Relaxed point defects in Cu2In2Te3S (C2)

Each is one defect in a periodic cell, named by the atoms that it adds and removes. Nearby atoms may have rearranged, and its site needn't be the most stable one. Unless it was free, the lattice is the bulk crystal's, which may come from another functional.

One S vacancy (Cu12In12S5Te18, charge -2), relaxed in r2SCAN+rVV10:
47
Lattice="4.0408 -9.0208 5.3941 4.0408 9.0208 5.3941 -5.3911 0 10.8094" pbc="T T T"
Te 1.113 -1.535 4.253
Cu -0.958 0.289 4.293
Te 3.947 1.561 5.411
Te 4.113 -4.489 5.5
Cu 1.985 3.141 6.218
Cu 2.074 -3.027 6.25
Te 0.056 1.407 6.507
Te 0.263 -4.822 6.765
In 4.152 -7.038 7.287
In 4.63 -0.223 7.492
In 4.612 5.783 7.491
S 2.692 -1.765 8.087
S 2.689 4.235 8.101
In 0.76 -0.219 8.697
In 0.771 5.793 8.718
In 1.201 -6.954 8.949
Te 5.119 -4.832 9.43
Te -1.46 -1.64 9.616
Te 5.337 1.405 9.676
Te -1.438 4.392 9.665
Cu 3.316 -3.022 9.921
Cu -3.395 0.035 9.919
Cu 3.408 3.134 9.977
Te 1.266 -4.453 10.732
Te 1.447 1.554 10.788
Te 1.383 7.568 10.821
Cu -0.635 -2.973 11.686
Cu -0.504 3.02 11.666
Cu 6.338 0.217 11.809
Te 4.267 -1.551 11.938
Te -2.495 1.399 11.928
In 1.889 -6.16 12.829
In 1.95 -0.254 12.925
In 2.051 5.655 12.859
S 0.003 -7.75 13.502
S -0.006 -1.785 13.516
S 0 4.26 13.494
In -1.954 -0.248 14.088
In -2.059 5.637 14.137
In -1.88 -6.162 14.182
Te 2.481 1.396 15.086
Cu 0.502 3.033 15.331
Cu 0.607 -2.979 15.352
Te -1.35 7.531 16.163
Cu 3.417 0.029 17.079
Te 1.47 -1.636 17.395
Te 1.428 4.387 17.351

One S vacancy (Cu12In12S5Te18, charge -1, atomic moments summing to 0.7 μB), loosely relaxed in r2SCAN+rVV10:
47
Lattice="4.0408 -9.0208 5.3941 4.0408 9.0208 5.3941 -5.3911 0 10.8094" pbc="T T T"
Cu -0.899 0.328 3.962
Te 1.164 4.277 4.128
Te 1.145 -1.571 4.241
Te 4.002 1.552 5.425
Te 3.999 7.635 5.472
Te 4.112 -4.559 5.575
Cu 1.994 3.072 6.248
Cu 2.101 -3.029 6.263
Te 0.027 1.364 6.405
In 4.656 -0.225 7.549
In 4.618 5.753 7.486
In 4.329 -6.876 7.573
S 2.689 -1.758 8.097
S 2.694 4.2 8.103
In 1.06 -6.894 8.626
In 0.725 -0.219 8.648
In 0.769 5.761 8.711
Te -1.482 -1.638 9.635
Te -1.451 4.36 9.63
Te 5.366 1.351 9.798
Cu 3.292 -3.032 9.923
Cu -3.42 0.043 9.95
Cu 3.401 3.064 9.952
Te 1.271 -4.562 10.614
Te 1.405 7.639 10.724
Te 1.384 1.554 10.773
Cu -0.609 -3.031 11.641
Cu -0.555 3.05 11.692
Te 4.233 -1.577 11.952
Te -2.505 1.39 11.966
Te 4.233 4.279 12.07
Cu 6.279 0.315 12.223
In 1.887 -6.2 12.781
In 2 5.746 12.825
In 1.91 -0.29 12.893
S -0.001 -7.768 13.499
S -0.007 -1.862 13.501
S -0.006 4.306 13.503
In -1.918 -0.285 14.113
In -1.89 -6.205 14.223
In -2.007 5.756 14.182
Te 2.497 1.387 15.036
Cu 0.548 3.049 15.311
Cu 0.602 -3.027 15.363
Cu 3.425 0.038 17.046
Te 1.478 -1.632 17.369
Te 1.447 4.356 17.373

One In vacancy (Cu12In11S6Te18, charge -3), loosely relaxed in r2SCAN+rVV10:
47
Lattice="4.0408 -9.0208 5.3941 4.0408 9.0208 5.3941 -5.3911 0 10.8094" pbc="T T T"
Te 1.168 4.167 4.001
Te 1.299 -1.663 4.259
Cu -0.711 -0.02 4.478
Te 3.99 1.529 5.368
Te 4.186 -4.576 5.605
Cu 2.22 -3.052 6.25
Cu 2.031 3.135 6.174
Te 0.12 1.379 6.539
In 4.648 -0.242 7.439
In 4.628 5.793 7.465
S 2.757 -7.808 8.09
S 2.713 -1.775 8.098
S 2.699 4.241 8.066
In 0.868 -6.407 8.677
In 0.774 -0.251 8.714
In 0.76 5.757 8.711
Te 5.303 1.364 9.638
Te -1.482 -1.602 9.668
Te -1.461 4.379 9.674
Cu 3.401 -3.108 9.836
Cu 3.327 3.025 9.902
Cu -3.372 0.154 10.006
Te 1.327 -4.487 10.754
Te 1.331 1.571 10.803
Te 1.361 7.551 10.823
Cu -0.625 -2.998 11.685
Cu 6.095 -0.008 11.74
Cu -0.726 2.924 11.743
Te 4.141 -1.7 11.883
Te 4.188 4.371 11.961
Te -2.854 1.552 12.067
In 1.923 -6.256 12.873
In 1.948 -0.281 12.853
In 1.926 5.716 12.912
S -0.018 -7.759 13.507
S 0.011 -1.776 13.5
S -0.032 4.225 13.507
In -1.961 -0.183 13.938
In -2.06 5.678 14.221
In -1.875 -6.137 14.278
Te 2.571 1.357 15.033
Cu 0.514 -3.019 15.334
Cu 0.583 2.993 15.318
Te -1.33 7.592 16.187
Cu 3.417 0.015 17.092
Te 1.482 -1.669 17.372
Te 1.45 4.355 17.36

One In vacancy (Cu12In11S6Te18, charge -2, atomic moments summing to 0.8 μB), loosely relaxed in r2SCAN+rVV10:
47
Lattice="4.0408 -9.0208 5.3941 4.0408 9.0208 5.3941 -5.3911 0 10.8094" pbc="T T T"
Te 1.163 4.116 3.987
Te 1.293 -1.664 4.254
Cu -0.709 -0.021 4.471
Te 4.002 1.544 5.38
Te 4.18 -4.573 5.606
Cu 2.034 3.127 6.175
Cu 2.214 -3.044 6.255
Te 0.118 1.375 6.533
In 4.649 -0.239 7.454
In 4.637 5.785 7.458
S 2.772 -7.815 8.079
S 2.714 -1.783 8.105
S 2.697 4.242 8.064
In 0.873 -6.411 8.658
In 0.773 -0.241 8.711
In 0.765 5.761 8.722
Te -1.474 -1.596 9.696
Te 5.291 1.368 9.654
Te -1.481 4.398 9.665
Cu 3.392 -3.136 9.827
Cu 3.324 3.037 9.91
Cu -3.392 0.12 10.017
Te 1.333 -4.502 10.748
Te 1.334 1.579 10.808
Te 1.359 7.567 10.824
Cu -0.607 -3.012 11.686
Cu 6.081 -0.016 11.75
Cu -0.688 2.958 11.721
Te 4.148 -1.725 11.869
Te -2.794 1.568 12.035
Te 4.187 4.385 11.963
In 1.919 -6.267 12.88
In 1.955 -0.282 12.852
In 1.922 5.74 12.914
S -0.024 -7.767 13.522
S -0.007 -1.757 13.488
S -0.028 4.232 13.51
In -1.97 -0.169 13.978
In -2.071 5.674 14.205
In -1.885 -6.141 14.286
Te 2.576 1.358 15.03
Cu 0.49 -3.003 15.32
Cu 0.596 2.998 15.316
Te -1.356 7.581 16.18
Cu 3.411 0.017 17.099
Te 1.472 -1.667 17.369
Te 1.467 4.346 17.364

One interstitial S atom (Cu12In12S7Te18, charge -2), loosely relaxed in r2SCAN+rVV10:
49
Lattice="4.0408 -9.0208 5.3941 4.0408 9.0208 5.3941 -5.3911 0 10.8094" pbc="T T T"
Te 1.446 -1.556 4.179
Cu -0.29 0.356 4.233
Te 3.948 -4.485 5.269
Te 3.943 7.562 5.327
Te 3.887 1.652 5.453
Cu 1.953 -3.063 6.236
Cu 2.022 3.256 6.26
Te 0.139 1.526 6.549
In 4.682 -6.149 7.392
In 4.649 5.834 7.429
In 4.12 -0.238 7.497
S 2.745 -7.652 7.919
S 2.359 -1.88 8.147
S 2.701 4.353 8.108
In 0.533 -0.247 8.693
In 0.715 -6.368 8.778
In 0.886 5.985 8.924
Te 5.258 -4.52 9.561
Te 5.139 1.346 9.601
Te -1.579 -1.705 9.679
Te -1.378 4.516 9.827
Cu 3.231 -2.971 9.926
Cu -3.515 -0.021 9.926
Cu 3.263 3.073 9.896
Te 2.123 7.749 10.634
Te 1.338 -4.503 10.813
Te 1.323 1.538 10.758
Cu -0.616 -3.032 11.647
Cu 6.064 0.036 11.624
Cu -0.613 2.938 11.787
Te -2.613 1.334 11.927
Te 4.166 -1.676 11.959
Te 4.036 4.32 12.017
S -0.298 6.624 12.246
In 1.997 -0.224 12.865
In 1.972 -6.124 13.035
In 1.725 5.51 13.038
S 0.094 -1.789 13.396
S 0.074 -7.76 13.505
S 0.025 3.754 13.793
In -1.85 5.739 13.933
In -2.002 -6.403 14.095
In -1.72 -0.191 14.128
Cu 0.525 -3.015 15.259
Te 2.754 1.024 15.265
Cu 0.78 2.604 15.565
Cu 4.099 -0.221 17.199
Te 0.804 -1.548 17.335
Te 1.466 4.332 17.363

One interstitial S atom (Cu12In12S7Te18, charge -1, atomic moments summing to 0.7 μB), loosely relaxed in r2SCAN+rVV10:
49
Lattice="4.0408 -9.0208 5.3941 4.0408 9.0208 5.3941 -5.3911 0 10.8094" pbc="T T T"
Te 1.347 -1.591 4.186
Cu -0.321 0.382 4.284
Te 3.943 -4.472 5.276
Te 3.944 7.571 5.324
Te 3.927 1.591 5.459
Cu 1.952 -3.064 6.237
Cu 2.065 3.215 6.229
Te 0.156 1.524 6.574
In 4.669 -6.14 7.391
In 4.635 5.803 7.398
In 4.168 -0.274 7.532
S 2.735 -7.658 7.935
S 2.379 -1.89 8.146
S 2.704 4.314 8.088
In 0.553 -0.261 8.71
In 0.731 -6.328 8.776
In 0.87 5.929 8.843
Te 5.292 -4.54 9.557
Te 5.15 1.353 9.61
Te -1.575 -1.697 9.704
Te -1.39 4.515 9.81
Cu 3.269 -3 9.908
Cu -3.509 -0.013 9.914
Cu 3.254 3.06 9.894
Te 2.088 7.705 10.618
Te 1.339 -4.471 10.822
Te 1.32 1.53 10.769
Cu 6.048 0.034 11.634
Cu -0.615 -3.006 11.689
Cu -0.618 2.946 11.758
Te 4.142 -1.665 11.941
Te -2.625 1.352 11.91
Te 4.035 4.317 12.002
S -0.176 6.641 12.178
In 1.959 -0.24 12.877
In 1.985 -6.116 13.009
In 1.766 5.465 13.115
S 0.087 -7.748 13.498
S 0.03 -1.762 13.462
S -0.032 3.782 13.774
In -1.82 5.764 13.936
In -1.992 -6.395 14.097
In -1.825 -0.177 14.119
Te 2.748 1.076 15.231
Cu 0.533 -2.984 15.307
Cu 0.764 2.65 15.55
Cu 4.044 -0.197 17.167
Te 0.904 -1.549 17.382
Te 1.474 4.339 17.365

One interstitial Te atom (Cu12In12S6Te19, charge -2), loosely relaxed in r2SCAN+rVV10:
49
Lattice="4.0408 -9.0208 5.3941 4.0408 9.0208 5.3941 -5.3911 0 10.8094" pbc="T T T"
Te 1.127 -1.468 4.248
Te 1.473 4.189 4.553
Cu -0.852 0.043 4.655
Cu 2.066 -2.817 6.285
In 4.184 -7.004 6.418
Te 0.203 -4.615 6.524
Te 0.126 1.352 6.643
Cu 2.234 2.812 6.562
Te 4.166 -4.348 7.272
In 4.575 -0.366 7.482
In 4.775 5.773 7.485
S 2.523 -7.976 8.172
S 2.551 -1.674 8.241
S 2.809 4.292 8.161
In 0.844 -6.24 8.705
In 0.808 5.734 8.716
In 0.697 -0.132 8.91
Te 5.185 1.26 9.617
Te -1.424 -1.726 9.712
Te -1.46 4.41 9.674
Cu 3.46 -3.188 9.834
Cu -3.252 0.031 9.929
Cu 3.388 3.036 9.924
Te 1.398 -4.472 10.81
Te 1.355 1.771 10.847
Te 1.3 7.509 10.845
Cu 6.045 -0.111 11.667
Cu -0.6 -3.075 11.755
Cu -0.626 3.153 11.77
Te 4.112 -1.751 11.899
Te -2.459 1.395 12.007
In 2.088 -0.088 12.803
In 1.95 -6.253 12.894
In 1.998 5.724 12.889
S 0.145 -1.565 13.32
S 0.14 -7.875 13.464
S 0.043 4.293 13.579
In -1.902 -0.247 14.133
In -1.946 5.74 14.26
In -1.763 -6.459 14.483
Cu 0.848 -2.752 15.116
Te 2.655 1.396 15.066
Te -1.504 -3.751 15.311
Cu 0.686 3.03 15.336
Te -1.244 1.5 16.243
Te -1.249 7.626 16.247
Cu 3.401 -0.015 17.095
Te 1.485 -1.67 17.401
Te 1.524 4.213 17.428

One interstitial Te atom (Cu12In12S6Te19, charge -1, atomic moments summing to 0.7 μB), loosely relaxed in r2SCAN+rVV10:
49
Lattice="4.0408 -9.0208 5.3941 4.0408 9.0208 5.3941 -5.3911 0 10.8094" pbc="T T T"
Te 1.159 -1.517 4.252
Te 1.471 4.208 4.54
Cu -0.817 0.011 4.661
Cu 2.104 -2.859 6.295
In 4.143 -7.014 6.401
Te 0.21 -4.641 6.539
Cu 2.226 2.815 6.543
Te 0.126 1.348 6.638
Te 4.244 -4.317 7.269
In 4.6 -0.338 7.474
In 4.753 5.747 7.478
S 2.542 -7.977 8.193
S 2.577 -1.662 8.221
S 2.779 4.287 8.153
In 0.816 -6.272 8.729
In 0.785 5.747 8.72
In 0.69 -0.15 8.898
Te 5.155 1.26 9.631
Te -1.432 -1.722 9.717
Te -1.487 4.405 9.683
Cu 3.452 -3.192 9.809
Cu -3.259 0.044 9.925
Cu 3.362 3.047 9.921
Te 1.391 -4.469 10.799
Te 1.34 1.757 10.837
Te 1.317 7.5 10.854
Cu 6.065 -0.097 11.677
Cu -0.601 -3.068 11.754
Cu -0.637 3.133 11.77
Te 4.13 -1.748 11.88
Te -2.509 1.413 12.01
In 2.09 -0.093 12.783
In 1.951 -6.249 12.887
In 2.002 5.714 12.904
S 0.14 -1.56 13.318
S 0.123 -7.847 13.476
S 0.036 4.279 13.576
In -1.902 -0.226 14.12
In -1.916 5.766 14.268
In -1.823 -6.461 14.451
Cu 0.863 -2.712 15.126
Te 2.633 1.367 15.071
Cu 0.69 3.027 15.335
Te -1.479 -3.735 15.356
Te -1.247 1.509 16.238
Te -1.235 7.629 16.263
Cu 3.427 -0.009 17.106
Te 1.508 -1.65 17.412
Te 1.529 4.212 17.431

One interstitial Cu atom (Cu13In12S6Te18, charge +1), relaxed in r2SCAN+rVV10:
49
Lattice="4.0408 -9.0208 5.3941 4.0408 9.0208 5.3941 -5.3911 0 10.8094" pbc="T T T"
Te 1.264 -1.659 4.225
Te 1.225 4.354 4.269
Cu -0.695 -0.029 4.518
Te 3.975 -4.496 5.426
Te 4.049 1.583 5.419
Cu 1.995 -2.922 6.336
Cu 2.074 3.033 6.308
Te 0.15 1.342 6.528
In 4.669 5.73 7.449
In 4.633 -0.275 7.466
In 4.518 -6.36 7.584
S 2.615 -7.874 8.119
S 2.691 -1.762 8.123
S 2.73 4.234 8.107
In 0.709 -6.297 8.722
In 0.749 -0.245 8.743
In 0.916 5.876 8.708
Te -1.332 4.373 9.461
Te 5.263 1.35 9.649
Te -1.46 -1.656 9.668
Cu 3.308 -3.022 9.895
Cu -3.44 -0.041 9.877
Cu 3.291 2.997 9.924
Te 1.335 -4.467 10.765
Te 1.303 1.57 10.827
Te 1.372 7.591 10.856
Cu -0.712 3.039 11.638
Cu -0.611 -3.003 11.693
Cu 6.119 -0.022 11.651
Te 4.142 -1.642 11.908
Te -2.663 1.329 11.944
Te 4.16 4.355 11.936
In 1.917 -6.344 12.772
In 1.919 -0.276 12.873
In 1.945 5.73 12.895
S -0.009 -7.805 13.5
S -0.001 -1.81 13.513
S 0.003 4.212 13.483
In -1.953 -6.305 14.096
In -1.922 5.722 14.137
In -1.887 -0.247 14.173
Te 2.551 1.325 15.062
Cu 0.666 -3.059 15.295
Cu 0.624 3.012 15.296
Te -1.35 7.544 16.2
Cu 1.037 -5.038 16.797
Cu 3.412 -0.007 17.092
Te 1.466 -1.684 17.345
Te 1.49 4.353 17.321

One interstitial In atom (Cu12In13S6Te18, charge +3), loosely relaxed in r2SCAN+rVV10:
49
Lattice="4.0408 -9.0208 5.3941 4.0408 9.0208 5.3941 -5.3911 0 10.8094" pbc="T T T"
Te 1.316 4.388 4.082
Te 1.258 -1.652 4.282
Cu -0.696 -0.032 4.573
Te 3.911 -4.564 5.45
Te 4.036 1.585 5.407
Te 4.108 7.696 5.637
Cu 2.07 3.082 6.188
Cu 1.991 -2.959 6.357
Te 0.157 1.404 6.501
In 4.554 -0.243 7.472
In 4.359 -6.58 7.555
In 4.721 5.678 7.553
S 2.711 4.234 8.032
S 2.659 -1.749 8.12
S 2.454 -7.958 8.201
In 0.629 -6.257 8.731
In 0.723 -0.197 8.716
In 0.909 5.869 8.688
Te -1.355 4.354 9.439
Te 5.243 1.356 9.639
Te -1.441 -1.651 9.676
Cu 3.367 -3.061 9.811
Cu 3.252 2.993 9.845
Cu -3.396 -0.024 9.889
Te 1.38 -4.454 10.736
Te 1.295 1.592 10.842
Te 1.376 7.567 10.842
Cu -0.553 -3.005 11.691
Cu 6.026 -0.009 11.658
Cu -0.664 3.059 11.686
Te 4.129 -1.704 11.859
Te 4.16 4.318 11.873
Te -2.64 1.306 11.97
In 1.88 -6.367 12.717
In 1.945 -0.294 12.855
In 2.021 5.757 12.875
S -0.008 -7.842 13.498
S 0.013 -1.81 13.52
S 0.036 4.297 13.542
In -1.962 -6.348 14.037
In -1.879 -0.293 14.211
In -1.687 6.007 14.378
Te 2.5 1.327 15.043
Cu 0.655 -3.032 15.305
Cu 0.6 3.024 15.319
Cu 3.48 0.032 17.021
Te 1.531 4.368 17.306
In 1.198 -4.594 17.425
Te 1.497 -1.596 17.41

One interstitial In atom (Cu12In13S6Te18, charge +1), relaxed in r2SCAN+rVV10:
49
Lattice="4.0408 -9.0208 5.3941 4.0408 9.0208 5.3941 -5.3911 0 10.8094" pbc="T T T"
Te 1.198 -1.62 4.247
Te 1.203 4.305 4.257
Cu -0.756 0.018 4.53
In 3.979 -8.374 5.434
Te 4.034 -4.327 5.411
Te 4.046 1.53 5.408
Cu 2.029 -2.954 6.278
Cu 2.088 2.976 6.27
Te 0.159 1.32 6.552
In 4.596 -6.233 7.415
In 4.619 -0.306 7.456
In 4.647 5.496 7.713
S 2.71 -1.805 8.089
S 2.581 4.168 8.128
S 2.579 -7.708 8.224
In 0.822 -0.277 8.735
In 0.648 -6.188 8.821
In 0.742 5.786 8.764
Te 5.101 1.442 9.577
Te -1.361 -1.683 9.693
Te -1.475 4.39 9.67
Cu -2.926 0.287 9.782
Cu 3.328 -3.027 9.871
Cu 3.202 3.083 9.993
Te 1.359 -4.411 10.848
Te 1.354 1.519 10.82
Te 1.362 7.574 10.824
Cu -0.515 3.058 11.635
Cu -0.634 -3.038 11.77
Te 4.159 -1.683 11.922
Cu 5.541 0.412 11.888
Te -2.428 1.42 12.031
Te 4.148 4.394 11.975
In 2.034 -6.241 12.855
In 1.941 -0.281 12.884
In 1.926 5.778 12.901
S 0.099 -7.761 13.444
S 0.021 -1.79 13.525
S 0.084 4.153 13.49
In -1.979 5.512 13.941
In -1.887 -6.239 14.212
In -1.904 -0.303 14.159
Te 2.549 1.315 15.087
Cu 0.622 2.969 15.339
Cu 0.638 -2.945 15.357
Te -1.02 6.919 16.131
Cu 3.474 0.008 17.093
Te 1.512 -1.621 17.381
Te 1.489 4.293 17.384

One interstitial In atom (Cu12In13S6Te18, charge +2, atomic moments summing to 0.7 μB), loosely relaxed in r2SCAN+rVV10:
49
Lattice="4.0408 -9.0208 5.3941 4.0408 9.0208 5.3941 -5.3911 0 10.8094" pbc="T T T"
Te 1.247 4.383 4.197
Te 1.251 -1.659 4.278
Cu -0.716 -0.051 4.568
Te 3.9 -4.552 5.41
Te 4.028 1.58 5.397
Te 4.101 7.679 5.584
Cu 2.074 3.059 6.245
Cu 2.016 -2.959 6.342
Te 0.153 1.373 6.508
In 4.569 -0.233 7.467
In 4.705 5.699 7.527
In 4.395 -6.526 7.576
S 2.677 -1.757 8.116
S 2.727 4.23 8.067
S 2.48 -7.94 8.198
In 0.639 -6.267 8.729
In 0.741 -0.224 8.713
In 0.904 5.862 8.674
Te -1.343 4.362 9.436
Te 5.275 1.351 9.642
Te -1.447 -1.645 9.659
Cu 3.314 -3.044 9.858
Cu -3.394 -0.015 9.881
Cu 3.311 2.999 9.875
Te 1.337 -4.459 10.744
Te 1.346 1.568 10.808
Te 1.36 7.55 10.842
Cu -0.59 -2.996 11.677
Cu 6.049 -0.01 11.673
Cu -0.608 3.029 11.668
Te 4.13 -1.677 11.871
Te 4.165 4.346 11.903
Te -2.624 1.283 11.966
In 1.904 -6.346 12.726
In 1.942 -0.283 12.851
In 1.991 5.741 12.888
S 0.012 -7.821 13.492
S 0.008 -1.798 13.494
S 0.03 4.285 13.537
In -1.949 -6.339 14.036
In -1.894 -0.296 14.191
In -1.796 5.941 14.359
Te 2.506 1.332 15.043
Cu 0.651 -3.007 15.288
Cu 0.597 3.023 15.318
Cu 3.482 0.045 17.029
Te 1.51 4.369 17.312
In 1.224 -4.61 17.409
Te 1.485 -1.558 17.394

S in place of one Cu atom (Cu11In12S7Te18, charge +1), loosely relaxed in r2SCAN+rVV10:
48
Lattice="4.0408 -9.0208 5.3941 4.0408 9.0208 5.3941 -5.3911 0 10.8094" pbc="T T T"
S -0.259 0.608 3.987
Te 1.236 4.331 4.301
Te 1.28 -1.685 4.379
Te 4.034 1.531 5.446
Te 4.035 7.561 5.4
Cu 2.089 -3.1 6.399
Cu 2.099 3.012 6.355
Te 0.195 1.339 6.646
In 4.731 -6.13 7.388
In 4.633 -0.353 7.446
In 4.569 5.784 7.511
S 2.606 -7.537 7.671
S 2.654 4.272 8.142
S 2.724 -1.861 8.178
In 0.638 -6.236 8.751
In 0.759 -0.39 8.794
In 0.732 5.795 8.844
Te 5.212 1.347 9.583
Te -1.485 4.299 9.644
Te -1.502 -1.712 9.682
Cu -3.435 -0.028 9.905
Cu 3.295 3.02 9.916
Cu 3.321 -3.065 9.992
Te 1.326 -4.494 10.831
Te 1.322 1.563 10.772
Te 1.429 7.524 10.904
Cu 6.048 -0.044 11.536
Cu -0.641 -3.03 11.724
Cu -0.649 2.977 11.702
Te -2.596 1.317 11.933
Te 4.136 -1.682 11.998
Te 4.091 4.365 11.956
In 1.895 -6.354 12.854
In 1.937 -0.221 12.856
In 1.808 5.674 12.92
S -0.039 -7.836 13.506
S 0.005 -1.74 13.469
S -0.061 4.124 13.561
In -1.961 -6.297 14.129
In -1.926 -0.241 14.154
In -1.944 5.715 14.164
Te 2.572 1.299 15.111
Cu 0.668 -2.985 15.232
Cu 0.624 2.96 15.387
Te -1.343 -4.355 16.093
Cu 3.468 -0.098 17.105
Te 1.489 -1.72 17.341
Te 1.408 4.385 17.387

S in place of one In atom (Cu12In11S7Te18, charge +1), relaxed in r2SCAN+rVV10:
48
Lattice="4.0408 -9.0208 5.3941 4.0408 9.0208 5.3941 -5.3911 0 10.8094" pbc="T T T"
Te 1.288 -1.728 4.288
Cu -0.726 -0.096 4.595
Te 4.035 1.575 5.409
Te 4.023 7.611 5.42
Cu 2.061 3.082 6.192
Cu 2.134 -3.089 6.323
Te 0.126 1.368 6.533
S 4.853 -6.257 7.165
In 4.641 5.754 7.445
In 4.616 -0.238 7.504
S 2.663 -1.747 8.097
S 2.705 4.228 8.066
S 2.588 -7.983 8.207
In 0.789 -6.405 8.719
In 0.736 -0.221 8.729
In 0.801 5.759 8.736
Te 5.206 -4.635 9.598
Te -1.442 4.384 9.622
Te -1.47 -1.628 9.697
Te 5.275 1.349 9.716
Cu 3.231 -3.061 9.859
Cu -3.422 0.016 9.917
Cu 3.333 3.035 9.891
Te 1.271 -4.496 10.761
Te 1.355 1.558 10.824
Te 1.31 7.538 10.854
Cu -0.634 -3.005 11.712
Cu -0.559 3.077 11.679
Cu 6.036 -0.079 11.776
Te -2.55 1.484 11.836
Te 4.12 -1.756 11.89
Te 4.148 4.34 11.984
In 1.939 -6.259 12.834
In 1.927 -0.302 12.862
In 1.919 5.738 12.912
S 0.011 -7.784 13.491
S -0.056 -1.751 13.505
S -0.027 4.239 13.54
In -1.988 -0.193 14.127
In -1.937 -6.308 14.162
In -1.965 5.776 14.168
Te 2.532 1.32 15.041
Cu 0.649 -2.959 15.291
Cu 0.608 3.004 15.325
Te -1.226 -4.452 16.248
Cu 3.398 0.024 17.089
Te 1.444 -1.63 17.367
Te 1.48 4.339 17.364

Te in place of one Cu atom (Cu11In12S6Te19, charge +1), relaxed in r2SCAN+rVV10:
48
Lattice="4.0408 -9.0208 5.3941 4.0408 9.0208 5.3941 -5.3911 0 10.8094" pbc="T T T"
Te -0.224 0.518 4.056
Te 1.457 -1.845 4.342
Te 1.235 4.368 4.294
Te 4.004 1.526 5.412
Cu 2.13 3.084 6.327
Cu 2.099 -3.187 6.475
Te 0.227 1.424 6.778
In 4.753 -6.157 7.417
In 4.597 -0.346 7.415
In 4.598 5.74 7.439
S 2.468 -7.329 7.457
S 2.677 4.289 8.142
S 2.714 -1.868 8.184
In 0.588 -6.206 8.727
In 0.759 -0.44 8.846
In 0.752 5.806 8.847
Te 5.183 1.336 9.538
Te -1.52 -1.731 9.693
Te -1.463 4.326 9.655
Cu -3.421 -0.023 9.894
Cu 3.291 3.02 9.911
Cu 3.313 -3.052 10.006
Te 1.328 -4.495 10.823
Te 1.332 1.554 10.774
Te 1.332 7.488 10.982
Cu 6.045 -0.044 11.499
Cu -0.625 -3.038 11.723
Cu -0.634 2.98 11.692
Te -2.57 1.321 11.902
Te 4.024 4.393 11.948
Te 4.162 -1.68 12.001
In 1.849 -6.307 12.893
In 1.975 -0.219 12.853
In 1.759 5.639 12.956
S 0.061 -1.753 13.448
S -0.055 -7.815 13.524
S -0.101 4.095 13.587
In -1.851 -0.243 14.095
In -1.949 5.736 14.15
In -1.984 -6.29 14.166
Te 2.566 1.289 15.118
Cu 0.672 -2.981 15.232
Cu 0.619 2.936 15.396
Te -1.31 -4.372 16.125
Te -1.348 7.581 16.203
Cu 3.418 -0.07 17.145
Te 1.456 -1.704 17.336
Te 1.446 4.354 17.371

Te in place of one In atom (Cu12In11S6Te19, charge +1), relaxed in r2SCAN+rVV10:
48
Lattice="4.0408 -9.0208 5.3941 4.0408 9.0208 5.3941 -5.3911 0 10.8094" pbc="T T T"
Te 1.226 4.403 4.216
Te 1.264 -1.669 4.254
Cu -0.742 -0.099 4.636
Te 4.014 1.569 5.41
Cu 2.057 3.074 6.234
Cu 2.117 -3.029 6.282
Te 0.121 1.379 6.548
Te 4.472 -6.506 7.386
In 4.619 -0.246 7.489
In 4.646 5.76 7.454
S 2.678 -1.763 8.089
S 2.713 4.237 8.073
S 2.386 -8.045 8.29
In 0.757 -0.235 8.728
In 0.801 5.761 8.723
In 0.647 -6.301 8.759
Te -1.435 4.386 9.624
Te -1.454 -1.646 9.664
Te 5.288 1.366 9.683
Cu 3.271 -3.055 9.854
Cu -3.39 0.024 9.912
Cu 3.328 3.025 9.888
Te 1.313 -4.478 10.79
Te 1.372 1.557 10.817
Te 1.304 7.524 10.854
Cu -0.618 -3 11.689
Cu 6.085 -0.035 11.71
Cu -0.539 3.087 11.667
Te 4.156 -1.726 11.881
Te -2.429 1.388 11.869
Te 4.177 4.354 11.944
In 1.925 -6.278 12.859
In 1.962 -0.299 12.854
In 1.955 5.734 12.892
S -0.007 -7.781 13.502
S -0.01 -1.762 13.479
S 0.023 4.229 13.529
In -1.933 -6.256 14.135
In -1.925 -0.233 14.132
In -1.89 5.777 14.131
Te 2.501 1.306 15.064
Cu 0.69 -2.932 15.274
Cu 0.592 2.996 15.341
Te -1.264 -4.358 16.159
Te -1.337 7.6 16.212
Cu 3.404 0.019 17.099
Te 1.472 4.365 17.339
Te 1.453 -1.632 17.367

Cu in place of one S atom (Cu13In12S5Te18, charge +1), relaxed in r2SCAN+rVV10:
48
Lattice="4.0408 -9.0208 5.3941 4.0408 9.0208 5.3941 -5.3911 0 10.8094" pbc="T T T"
Te 1.27 -1.664 4.231
Te 1.187 4.361 4.182
Cu -0.646 -0.189 4.864
Te 4.094 -4.482 5.51
Cu 2.074 3.109 6.23
Cu 2.11 -3.02 6.294
Te 0.135 1.448 6.6
In 4.607 -0.216 7.429
In 4.413 -6.503 7.545
In 4.618 5.726 7.467
Cu 2.708 -8.356 8.059
S 2.691 -1.741 8.093
S 2.691 4.227 8.101
In 0.994 -6.525 8.656
In 0.766 5.732 8.744
In 0.778 -0.215 8.765
Te 5.254 1.44 9.601
Te -1.458 -1.606 9.676
Te -1.481 4.377 9.663
Cu 3.256 -3.036 9.885
Cu -3.371 0.087 9.911
Cu 3.316 3.108 9.97
Te 1.272 -4.494 10.687
Te 1.367 1.594 10.843
Te 1.278 7.595 10.809
Cu 6.023 -0.252 11.28
Cu -0.629 -2.986 11.689
Cu -0.6 3.039 11.704
Te -2.598 1.436 11.94
Te 4.094 -1.687 11.964
Te 4.207 4.354 12.021
In 1.891 -6.192 12.827
In 1.906 -0.22 12.94
In 1.979 5.761 12.902
S -0.002 -7.746 13.5
S -0.007 -1.794 13.505
S 0 4.281 13.499
In -1.919 -0.219 14.07
In -1.977 5.763 14.103
In -1.894 -6.195 14.183
Te 2.596 1.434 15.065
Cu 0.613 -2.984 15.323
Cu 0.598 3.041 15.297
Te -1.37 1.596 16.163
Te -1.264 7.579 16.2
Cu 3.368 0.079 17.089
Te 1.453 -1.608 17.334
Te 1.47 4.374 17.35
